Relaxed structures: Cmcm TiSi2(010) on Im-3m W(110)

5 cells of TiSi2(010) on 9 of W(110), with [201] along [1-12]; the film is strained by +3.3% and −2.0% in the plane and −0.1% along its normal. The learned potential PET-MAD placed the film on the substrate, for up to three pairs of terminations. DFT then relaxed up to 6 Å on each side of the interface, with the rest of the substrate held and the rest of the film rigid, and the same atoms of each slab alone.

The interface (40 Si, 20 Ti and 54 W atoms), relaxed in r2SCAN+rVV10:
114
Lattice="0 7.7376 0 -8.2069 0 0 0 0 38.4" pbc="T T F"
W -7.294 1.292 6.784
W -4.559 1.292 6.784
W -1.823 1.292 6.784
W -8.206 3.872 6.784
W -5.47 3.872 6.784
W -2.735 3.872 6.784
W -6.382 6.451 6.784
W -3.647 6.451 6.784
W -0.911 6.451 6.784
W -8.206 0.001 8.935
W -5.47 0.001 8.935
W -2.734 0.001 8.935
W -6.382 2.58 8.935
W -3.646 2.58 8.935
W -0.911 2.58 8.935
W -7.294 5.16 8.935
W -4.558 5.16 8.935
W -1.823 5.16 8.935
W -7.295 1.29 11.163
W -4.559 1.29 11.163
W -1.824 1.29 11.163
W -5.471 3.869 11.163
W -2.736 3.869 11.163
W 0 3.869 11.163
W -6.383 6.448 11.163
W -3.647 6.448 11.163
W -0.912 6.448 11.163
W -5.47 -0.001 13.396
W -2.738 0 13.397
W -0.001 0 13.397
W -6.38 2.579 13.398
W -3.651 2.579 13.398
W -0.912 2.579 13.392
W -7.292 5.158 13.397
W -4.56 5.159 13.396
W -1.823 5.159 13.397
W -7.303 1.306 15.627
W -4.56 1.289 15.636
W -1.823 1.275 15.621
W -5.47 3.871 15.636
W -2.727 3.853 15.628
W 0 3.883 15.621
W -3.643 6.426 15.633
W -0.911 6.448 15.631
W -6.387 6.471 15.633
W -5.463 0.065 17.811
W -0.912 2.579 17.83
W -4.567 5.096 17.812
W -0.021 0.06 17.886
W -3.607 2.486 17.864
W -6.422 2.674 17.864
W -1.801 5.098 17.885
W -7.274 5.262 17.852
W -2.755 7.634 17.853
Si -1.734 1.126 19.757
Si -0.086 4.029 19.757
Si -3.363 5.847 19.815
Si -6.663 7.043 19.814
Si -5.014 2.575 19.953
Ti -7.465 1.709 20.424
Ti -2.562 3.445 20.424
Ti -0.91 6.446 20.407
Ti -4.161 0.325 20.496
Ti -5.866 4.827 20.495
Si -0.092 0.237 22.418
Si -5.83 1.016 22.409
Si -3.353 1.839 22.434
Si -0.91 2.577 22.39
Si -6.673 3.315 22.434
Si -4.196 4.138 22.409
Si -1.727 4.917 22.418
Si -7.476 5.656 22.402
Si -5.013 6.445 22.43
Si -2.55 7.236 22.402
Ti -1.725 1.034 24.402
Ti -5.013 2.577 24.409
Ti -0.094 4.12 24.402
Ti -3.365 5.68 24.412
Ti -6.661 7.211 24.412
Si -4.192 0.256 24.988
Si -7.475 1.803 24.988
Si -2.551 3.351 24.988
Si -5.833 4.898 24.988
Si -0.909 6.446 24.988
Si -5.834 1.029 26.539
Si -0.91 2.577 26.539
Si -4.192 4.124 26.539
Si -7.475 5.671 26.539
Si -2.551 7.219 26.539
Ti -0.089 0.255 27.119
Ti -3.372 1.802 27.119
Ti -6.654 3.35 27.119
Ti -1.73 4.897 27.119
Ti -5.013 6.444 27.119
Si -4.192 0.257 29.143
Si -1.727 1.032 29.103
Si -7.475 1.804 29.143
Si -5.01 2.579 29.103
Si -2.55 3.352 29.143
Si -0.086 4.127 29.103
Si -5.833 4.899 29.143
Si -3.368 5.674 29.103
Si -0.909 6.447 29.143
Si -6.651 7.222 29.103
Ti -5.837 1.028 31.085
Ti -0.913 2.576 31.085
Ti -4.196 4.123 31.085
Ti -7.478 5.671 31.085
Ti -2.554 7.219 31.085
Si -0.092 0.255 31.67
Si -3.375 1.802 31.67
Si -6.658 3.35 31.67
Si -1.734 4.897 31.67
Si -5.016 6.445 31.67

The strained slab of Cmcm TiSi2(010) alone (40 Si and 20 Ti atoms), relaxed in r2SCAN+rVV10:
60
Lattice="0 7.7376 0 -8.2069 0 0 0 0 25.6" pbc="T T F"
Si -1.726 1.029 7.011
Si -5.009 2.577 7.011
Si -0.085 4.124 7.011
Si -3.368 5.672 7.011
Si -6.651 7.22 7.011
Ti -4.188 0.256 7.48
Ti -7.471 1.803 7.48
Ti -2.547 3.351 7.48
Ti -5.83 4.898 7.48
Ti -0.906 6.446 7.48
Si -5.83 1.03 9.429
Si -0.906 2.577 9.429
Si -4.189 4.125 9.429
Si -7.471 5.672 9.429
Si -2.547 7.22 9.429
Si -0.085 0.256 9.457
Si -3.368 1.803 9.457
Si -6.651 3.351 9.457
Si -1.726 4.898 9.457
Si -5.009 6.446 9.457
Ti -1.726 1.029 11.435
Ti -5.009 2.577 11.436
Ti -0.085 4.124 11.436
Ti -3.368 5.672 11.435
Ti -6.651 7.219 11.435
Si -4.188 0.256 12.027
Si -7.471 1.803 12.027
Si -2.547 3.351 12.027
Si -5.83 4.898 12.027
Si -0.906 6.446 12.027
Si -5.83 1.029 13.579
Si -0.906 2.577 13.579
Si -4.189 4.124 13.579
Si -7.471 5.671 13.579
Si -2.547 7.219 13.579
Ti -0.085 0.255 14.159
Ti -3.368 1.802 14.159
Ti -6.651 3.35 14.159
Ti -1.726 4.897 14.159
Ti -5.009 6.444 14.159
Si -1.723 1.032 16.143
Si -5.006 2.579 16.143
Si -0.082 4.127 16.143
Si -3.365 5.674 16.143
Si -6.647 7.222 16.143
Si -4.188 0.257 16.183
Si -7.471 1.804 16.183
Si -2.547 3.352 16.183
Si -5.83 4.899 16.183
Si -0.905 6.447 16.183
Ti -5.833 1.028 18.125
Ti -0.909 2.576 18.125
Ti -4.192 4.123 18.125
Ti -7.475 5.671 18.125
Ti -2.55 7.219 18.125
Si -0.088 0.255 18.71
Si -3.371 1.802 18.71
Si -6.654 3.35 18.71
Si -1.73 4.897 18.71
Si -5.013 6.445 18.71

The interface (40 Si, 20 Ti and 54 W atoms), relaxed in r2SCAN+rVV10:
114
Lattice="0 7.7376 0 -8.2069 0 0 0 0 38.4" pbc="T T F"
W -7.294 1.292 6.984
W -4.559 1.292 6.984
W -1.823 1.292 6.984
W -8.206 3.872 6.984
W -5.47 3.872 6.984
W -2.735 3.872 6.984
W -6.382 6.451 6.984
W -3.647 6.451 6.984
W -0.911 6.451 6.984
W -8.206 0.001 9.136
W -5.47 0.001 9.136
W -2.734 0.001 9.136
W -6.382 2.58 9.136
W -3.646 2.58 9.136
W -0.911 2.58 9.136
W -7.294 5.16 9.136
W -4.558 5.16 9.136
W -1.823 5.16 9.136
W -7.295 1.29 11.364
W -4.559 1.29 11.364
W -1.824 1.29 11.364
W -5.471 3.869 11.364
W -2.736 3.869 11.364
W 0 3.869 11.364
W -6.383 6.448 11.364
W -3.647 6.448 11.364
W -0.912 6.448 11.364
W -8.204 0.003 13.594
W -5.475 0.002 13.6
W -2.733 0.001 13.594
W -6.383 2.579 13.6
W -3.657 2.58 13.598
W -0.903 2.579 13.598
W -7.292 5.156 13.6
W -4.562 5.156 13.594
W -1.827 5.158 13.594
W -4.564 1.296 15.836
W -1.833 1.299 15.803
W -8.203 3.863 15.836
W -2.728 3.86 15.804
W -6.383 6.448 15.85
W -0.89 6.435 15.805
W -3.67 6.461 15.805
W -7.28 1.282 15.851
W -5.487 3.876 15.852
W -6.384 2.579 18.045
W -4.527 5.176 17.986
W -1.822 5.179 17.954
W -2.737 7.719 17.953
W -0.033 7.721 17.984
W -0.927 2.51 18.069
W -3.633 2.651 18.072
W -5.463 0.041 18.206
W -7.304 5.117 18.205
Si -7.198 1.042 20.099
Si -5.565 4.107 20.098
Si -1.487 0.288 20.177
Si -4.723 1.726 20.206
Si -8.041 3.424 20.204
Si -3.069 4.861 20.177
Si -0.64 5.688 20.225
Si -6.382 6.445 20.221
Si -3.916 7.2 20.222
Si -2.278 2.575 20.295
Ti -6.382 2.575 22.116
Ti -3.082 1.026 22.227
Ti -1.474 4.124 22.228
Ti -4.71 5.652 22.152
Ti -8.053 7.235 22.154
Si -5.56 0.244 22.791
Si -0.634 1.819 22.803
Si -3.922 3.331 22.803
Si -7.203 4.906 22.791
Si -2.278 6.444 22.802
Si -7.2 1.029 24.354
Si -2.278 2.575 24.376
Si -5.564 4.121 24.354
Si -0.637 5.67 24.368
Si -3.92 7.217 24.368
Ti -1.458 0.254 24.932
Ti -4.74 1.801 24.932
Ti -8.023 3.349 24.932
Ti -3.099 4.896 24.932
Ti -6.382 6.444 24.932
Si -5.562 0.255 26.925
Si -3.097 1.028 26.904
Si -0.638 1.802 26.925
Si -6.38 2.575 26.904
Si -3.921 3.35 26.925
Si -1.456 4.123 26.904
Si -7.203 4.897 26.925
Si -4.739 5.67 26.904
Si -2.279 6.444 26.925
Si -8.021 7.218 26.904
Ti -7.205 1.026 28.871
Ti -2.28 2.573 28.871
Ti -5.563 4.12 28.871
Ti -0.639 5.668 28.871
Ti -3.922 7.216 28.871
Si -1.458 0.252 29.532
Si -4.741 1.799 29.532
Si -8.024 3.347 29.532
Si -3.1 4.894 29.532
Si -6.383 6.442 29.532
Si -3.103 1.025 31.237
Si -6.386 2.573 31.237
Si -1.462 4.12 31.237
Si -4.745 5.668 31.237
Si -8.028 7.215 31.237
Ti -5.564 0.252 31.444
Ti -0.64 1.8 31.444
Ti -3.923 3.347 31.444
Ti -7.205 4.894 31.444
Ti -2.281 6.442 31.444

The strained slab of Cmcm TiSi2(010) alone (40 Si and 20 Ti atoms), relaxed in r2SCAN+rVV10:
60
Lattice="0 7.7376 0 -8.2069 0 0 0 0 25.6" pbc="T T F"
Si -7.202 1.027 7.081
Si -2.278 2.574 7.082
Si -5.561 4.123 7.081
Si -0.637 5.67 7.082
Si -3.919 7.217 7.083
Si -1.457 0.254 7.155
Si -4.74 1.801 7.154
Si -8.024 3.348 7.155
Si -3.1 4.896 7.154
Si -6.383 6.443 7.155
Ti -3.099 1.027 9.197
Ti -6.382 2.575 9.196
Ti -1.458 4.122 9.197
Ti -4.741 5.67 9.197
Ti -8.023 7.217 9.197
Si -5.561 0.253 9.698
Si -0.637 1.801 9.699
Si -3.92 3.348 9.699
Si -7.203 4.896 9.699
Si -2.279 6.443 9.698
Si -7.202 1.027 11.294
Si -2.278 2.574 11.294
Si -5.561 4.122 11.294
Si -0.637 5.669 11.294
Si -3.92 7.217 11.294
Ti -1.458 0.253 11.917
Ti -4.741 1.801 11.917
Ti -8.023 3.348 11.917
Ti -3.099 4.896 11.917
Ti -6.382 6.443 11.917
Si -5.562 0.254 13.91
Si -3.098 1.027 13.89
Si -0.638 1.802 13.91
Si -6.38 2.575 13.89
Si -3.921 3.349 13.91
Si -1.456 4.122 13.89
Si -7.204 4.897 13.91
Si -4.739 5.67 13.89
Si -2.28 6.444 13.91
Si -8.022 7.218 13.89
Ti -7.205 1.025 15.856
Ti -2.281 2.572 15.856
Ti -5.564 4.12 15.856
Ti -0.639 5.668 15.856
Ti -3.922 7.215 15.856
Si -1.459 0.251 16.518
Si -4.742 1.799 16.518
Si -8.024 3.346 16.518
Si -3.1 4.894 16.518
Si -6.383 6.441 16.518
Si -3.104 1.025 18.223
Si -6.386 2.572 18.223
Si -1.462 4.12 18.223
Si -4.745 5.667 18.223
Si -8.028 7.215 18.223
Ti -5.564 0.252 18.43
Ti -0.64 1.799 18.43
Ti -3.923 3.347 18.43
Ti -7.206 4.894 18.43
Ti -2.282 6.441 18.43

The interface (40 Si, 20 Ti and 54 W atoms), relaxed in r2SCAN+rVV10:
114
Lattice="0 7.7376 0 -8.2069 0 0 0 0 38.4" pbc="T T F"
W -7.294 1.292 6.917
W -4.559 1.292 6.917
W -1.823 1.292 6.917
W -8.206 3.872 6.917
W -5.47 3.872 6.917
W -2.735 3.872 6.917
W -6.382 6.451 6.917
W -3.647 6.451 6.917
W -0.911 6.451 6.917
W -8.206 0.001 9.068
W -5.47 0.001 9.068
W -2.734 0.001 9.068
W -6.382 2.58 9.068
W -3.646 2.58 9.068
W -0.911 2.58 9.068
W -7.294 5.16 9.068
W -4.558 5.16 9.068
W -1.823 5.16 9.068
W -7.295 1.29 11.296
W -4.559 1.29 11.296
W -1.824 1.29 11.296
W -5.471 3.869 11.296
W -2.736 3.869 11.296
W 0 3.869 11.296
W -6.383 6.448 11.296
W -3.647 6.448 11.296
W -0.912 6.448 11.296
W -8.205 0 13.527
W -6.381 2.582 13.524
W -3.65 2.577 13.525
W -0.913 2.579 13.53
W -7.294 5.161 13.53
W -4.559 5.161 13.531
W -1.828 5.158 13.527
W -5.472 7.736 13.531
W -2.737 7.736 13.53
W -7.289 1.297 15.748
W -4.557 1.276 15.761
W -1.822 1.278 15.757
W -5.473 3.884 15.76
W -2.743 3.861 15.75
W -0.004 3.88 15.755
W -3.653 6.444 15.787
W -0.913 6.448 15.752
W -6.379 6.454 15.784
W -8.192 0.038 17.95
W -6.402 2.608 17.909
W -3.622 2.556 17.918
W -5.435 0.05 18.03
W -0.908 2.577 17.987
W -4.606 5.113 18.028
W -1.841 5.115 17.953
W -7.316 5.215 18.017
W -2.719 7.678 18.02
Si -0.902 6.431 19.941
Si -7.471 1.661 20.005
Si -2.529 3.455 20.043
Ti -1.741 1.069 20.277
Ti -5.004 2.556 20.268
Ti -0.054 4.051 20.275
Ti -3.368 5.753 20.318
Ti -6.643 7.096 20.318
Si -4.189 0.274 20.694
Si -5.819 4.84 20.685
Si -5.937 1.049 22.203
Si -0.897 2.556 22.186
Si -4.078 4.067 22.209
Si -7.588 5.682 22.219
Si -2.414 7.17 22.216
Ti -3.384 1.743 22.937
Ti -6.623 3.373 22.941
Ti -5.001 6.427 22.893
Ti -0.078 0.257 22.991
Ti -1.723 4.855 22.988
Si -4.186 0.235 24.911
Si -1.724 1.01 24.899
Si -7.468 1.788 24.917
Si -5.004 2.557 24.881
Si -2.54 3.327 24.918
Si -0.076 4.105 24.9
Si -5.82 4.88 24.913
Si -3.365 5.65 24.887
Si -0.9 6.427 24.923
Si -6.641 7.202 24.887
Ti -5.824 1.01 26.903
Ti -0.9 2.558 26.903
Ti -4.183 4.105 26.903
Ti -7.465 5.653 26.903
Ti -2.541 7.2 26.903
Si -0.078 0.237 27.525
Si -3.361 1.784 27.525
Si -6.643 3.332 27.525
Si -1.719 4.88 27.525
Si -5.002 6.427 27.525
Si -1.72 1.011 29.111
Si -5.003 2.558 29.111
Si -0.079 4.106 29.111
Si -3.362 5.653 29.111
Si -6.645 7.201 29.111
Ti -4.183 0.236 29.623
Ti -7.466 1.784 29.623
Ti -2.542 3.331 29.623
Ti -5.825 4.879 29.623
Ti -0.9 6.426 29.623
Si -5.826 1.01 31.621
Si -0.902 2.558 31.621
Si -4.185 4.105 31.621
Si -7.468 5.653 31.621
Si -2.543 7.2 31.621
Si -0.072 0.236 31.652
Si -3.355 1.784 31.652
Si -6.638 3.331 31.652
Si -1.713 4.879 31.652
Si -4.996 6.426 31.652

The strained slab of Cmcm TiSi2(010) alone (40 Si and 20 Ti atoms), relaxed in r2SCAN+rVV10:
60
Lattice="0 7.7376 0 -8.2069 0 0 0 0 25.6" pbc="T T F"
Ti -1.725 1.012 7.149
Ti -5.008 2.56 7.148
Ti -0.084 4.107 7.149
Ti -3.366 5.655 7.149
Ti -6.651 7.202 7.149
Si -4.188 0.238 7.345
Si -7.47 1.786 7.337
Si -2.546 3.333 7.34
Si -5.829 4.881 7.345
Si -0.905 6.428 7.342
Si -5.83 1.013 9.057
Si -0.904 2.56 9.057
Si -4.187 4.107 9.058
Si -7.47 5.655 9.059
Si -2.545 7.202 9.059
Ti -0.084 0.239 9.722
Ti -3.367 1.786 9.721
Ti -6.649 3.334 9.722
Ti -1.725 4.881 9.722
Ti -5.008 6.429 9.722
Si -4.186 0.239 11.715
Si -1.725 1.013 11.683
Si -7.469 1.786 11.715
Si -5.007 2.561 11.682
Si -2.545 3.334 11.715
Si -0.083 4.108 11.683
Si -5.827 4.881 11.715
Si -3.366 5.655 11.683
Si -0.903 6.429 11.715
Si -6.649 7.203 11.683
Ti -5.827 1.013 13.676
Ti -0.903 2.561 13.676
Ti -4.186 4.108 13.676
Ti -7.468 5.655 13.676
Ti -2.544 7.203 13.676
Si -0.081 0.24 14.299
Si -3.364 1.788 14.299
Si -6.646 3.335 14.299
Si -1.722 4.883 14.299
Si -5.005 6.43 14.299
Si -1.724 1.014 15.885
Si -5.006 2.561 15.885
Si -0.082 4.109 15.885
Si -3.365 5.656 15.885
Si -6.648 7.204 15.885
Ti -4.186 0.239 16.397
Ti -7.469 1.787 16.397
Ti -2.545 3.334 16.397
Ti -5.828 4.882 16.397
Ti -0.903 6.429 16.397
Si -0.075 0.239 18.426
Si -5.829 1.013 18.395
Si -3.358 1.787 18.426
Si -0.905 2.561 18.395
Si -6.641 3.334 18.426
Si -4.188 4.108 18.395
Si -1.716 4.882 18.426
Si -7.471 5.656 18.395
Si -4.999 6.429 18.426
Si -2.547 7.203 18.395
